Relaxed structures: Cmc21 MoP2(010) on Fm-3m Cu(100)

4 cells of MoP2(010) on 10 of Cu(100), with [001] along [011]; the film is strained by +1.2% and +0.0% in the plane and −0.1% along its normal. The learned potential PET-MAD placed the film on the substrate, for up to three pairs of terminations. DFT then relaxed up to 6 Å on each side of the interface, with the rest of the substrate held and the rest of the film rigid, and the same atoms of each slab alone.

The interface (70 Cu, 24 Mo and 48 P atoms), relaxed in r2SCAN+rVV10:
142
Lattice="5.0479 0 0 0 12.6197 0 0 0 40.96" pbc="T T F"
Cu 0 2.523 6.605
Cu 2.524 2.523 6.605
Cu 0 5.047 6.605
Cu 2.524 5.047 6.605
Cu 0 7.571 6.605
Cu 2.524 7.571 6.605
Cu 0 10.095 6.605
Cu 2.524 10.095 6.605
Cu 0 12.618 6.605
Cu 2.524 12.618 6.605
Cu 1.261 1.261 8.323
Cu 3.785 1.261 8.323
Cu 1.261 3.784 8.323
Cu 3.785 3.784 8.323
Cu 1.261 6.308 8.323
Cu 3.785 6.308 8.323
Cu 1.261 8.832 8.323
Cu 3.785 8.832 8.323
Cu 1.261 11.356 8.323
Cu 3.785 11.356 8.323
Cu 0.001 0.001 10.1
Cu 2.525 0.001 10.1
Cu 0.001 2.525 10.1
Cu 2.525 2.525 10.1
Cu 0.001 5.049 10.1
Cu 2.525 5.049 10.1
Cu 0.001 7.573 10.1
Cu 2.525 7.573 10.1
Cu 0.001 10.097 10.1
Cu 2.525 10.097 10.1
Cu 1.262 1.262 11.854
Cu 3.786 1.262 11.854
Cu 1.262 3.786 11.854
Cu 3.786 3.786 11.854
Cu 1.262 6.31 11.854
Cu 3.786 6.31 11.854
Cu 1.262 8.834 11.854
Cu 3.786 8.834 11.854
Cu 1.262 11.358 11.854
Cu 3.786 11.358 11.854
Cu 2.516 0.013 13.625
Cu 5.043 0.009 13.634
Cu 2.516 2.511 13.625
Cu 5.043 2.515 13.634
Cu 0.009 5.038 13.626
Cu 2.541 5.032 13.612
Cu 0.015 7.572 13.62
Cu 2.552 7.572 13.603
Cu 0.008 10.106 13.626
Cu 2.541 10.112 13.612
Cu 1.317 6.307 15.349
Cu 1.316 8.837 15.349
Cu 1.242 1.262 15.43
Cu 3.749 1.262 15.438
Cu 1.278 3.772 15.383
Cu 3.781 3.754 15.409
Cu 3.813 6.297 15.379
Cu 3.813 8.847 15.379
Cu 1.278 11.371 15.383
Cu 3.781 11.39 15.409
Cu 0.022 5.042 17.096
Cu 0.043 7.572 17.068
Cu 0.021 10.102 17.097
Cu 4.991 2.528 17.23
Cu 2.621 5.083 17.192
Cu 2.642 7.572 17.183
Cu 2.62 10.061 17.192
Cu 4.992 12.616 17.23
Cu 2.526 2.566 17.27
Cu 2.527 12.579 17.27
P 1.258 1.262 18.805
P 1.251 4.434 18.898
P 1.251 10.71 18.899
P 1.241 7.572 18.955
Mo 2.707 2.841 20.068
Mo 2.7 5.996 20.096
Mo 2.7 9.149 20.095
Mo 2.707 12.304 20.068
P 4.627 1.263 20.24
P 4.603 4.42 20.274
P 4.588 7.573 20.298
P 4.603 10.726 20.274
P 2.117 1.262 21.837
P 2.11 4.414 21.855
P 2.104 7.572 21.87
P 2.109 10.73 21.855
Mo 0.185 2.837 22.075
Mo 0.182 5.992 22.094
Mo 0.182 9.152 22.094
Mo 0.185 12.307 22.075
P 3.716 1.263 23.288
P 3.715 4.413 23.297
P 3.715 7.573 23.305
P 3.715 10.733 23.297
P 1.18 2.828 24.4
P 1.18 5.982 24.4
P 1.18 9.137 24.4
P 1.18 12.292 24.4
Mo 2.705 1.272 25.589
Mo 2.705 4.427 25.589
Mo 2.705 7.582 25.589
Mo 2.705 10.737 25.589
P 4.623 2.858 25.855
P 4.623 6.013 25.855
P 4.623 9.168 25.855
P 4.623 12.323 25.855
P 2.1 2.858 27.408
P 2.1 6.013 27.408
P 2.1 9.167 27.408
P 2.1 12.322 27.408
Mo 0.183 1.27 27.674
Mo 0.183 4.425 27.674
Mo 0.183 7.58 27.674
Mo 0.183 10.735 27.674
P 3.704 2.829 28.862
P 3.704 5.984 28.862
P 3.704 9.139 28.862
P 3.704 12.293 28.862
P 1.206 1.258 29.967
P 1.206 4.413 29.967
P 1.206 7.568 29.967
P 1.206 10.723 29.967
Mo 2.709 2.836 31.163
Mo 2.709 5.991 31.163
Mo 2.709 9.146 31.163
Mo 2.709 12.301 31.163
P 4.636 1.259 31.395
P 4.636 4.413 31.395
P 4.636 7.569 31.395
P 4.636 10.723 31.395
P 2.114 1.257 33.07
Mo 0.175 2.838 33.121
P 2.114 4.412 33.07
Mo 0.175 5.993 33.121
P 2.114 7.567 33.07
Mo 0.175 9.148 33.121
P 2.114 10.722 33.07
Mo 0.175 12.303 33.121
P 3.819 1.253 34.449
P 3.819 4.408 34.449
P 3.819 7.563 34.449
P 3.819 10.718 34.449

The strained slab of Cmc21 MoP2(010) alone (24 Mo and 48 P atoms), relaxed in r2SCAN+rVV10:
72
Lattice="5.0479 0 0 0 12.6197 0 0 0 28.8" pbc="T T F"
P 1.329 1.262 6.609
P 1.329 4.418 6.609
P 1.329 7.572 6.609
P 1.329 10.727 6.609
Mo 2.738 2.84 7.857
Mo 2.738 5.995 7.857
Mo 2.738 9.15 7.857
Mo 2.738 12.305 7.857
P 4.69 1.263 8.019
P 4.69 4.418 8.019
P 4.69 7.573 8.019
P 4.69 10.728 8.019
P 2.175 1.263 9.634
P 2.175 4.418 9.634
P 2.175 7.573 9.634
P 2.175 10.727 9.634
Mo 0.246 2.84 9.849
Mo 0.246 5.995 9.849
Mo 0.246 9.149 9.849
Mo 0.246 12.304 9.849
P 3.78 1.264 11.067
P 3.78 4.419 11.067
P 3.78 7.574 11.067
P 3.78 10.729 11.067
P 1.24 2.83 12.168
P 1.24 5.985 12.168
P 1.24 9.139 12.168
P 1.24 12.294 12.168
Mo 2.765 1.274 13.356
Mo 2.765 4.429 13.356
Mo 2.765 7.584 13.356
Mo 2.765 10.739 13.356
P 4.683 2.86 13.622
P 4.683 6.015 13.622
P 4.683 9.17 13.622
P 4.683 12.325 13.622
P 2.16 2.86 15.175
P 2.16 6.015 15.175
P 2.16 9.17 15.175
P 2.16 12.325 15.175
Mo 0.242 1.272 15.442
Mo 0.242 4.427 15.442
Mo 0.242 7.582 15.442
Mo 0.242 10.737 15.442
P 3.763 2.831 16.629
P 3.763 5.986 16.629
P 3.763 9.141 16.629
P 3.763 12.296 16.629
P 1.266 1.261 17.735
P 1.266 4.416 17.735
P 1.266 7.571 17.735
P 1.266 10.726 17.735
Mo 2.769 2.838 18.93
Mo 2.769 5.993 18.93
Mo 2.769 9.148 18.93
Mo 2.769 12.303 18.93
P 4.696 1.261 19.162
P 4.696 4.416 19.162
P 4.696 7.571 19.162
P 4.696 10.726 19.162
P 2.173 1.259 20.837
P 2.173 4.414 20.837
P 2.173 7.569 20.837
P 2.173 10.724 20.837
Mo 0.235 2.84 20.889
Mo 0.235 5.995 20.889
Mo 0.235 9.15 20.889
Mo 0.235 12.305 20.889
P 3.879 1.255 22.217
P 3.879 4.41 22.217
P 3.879 7.565 22.217
P 3.879 10.72 22.217
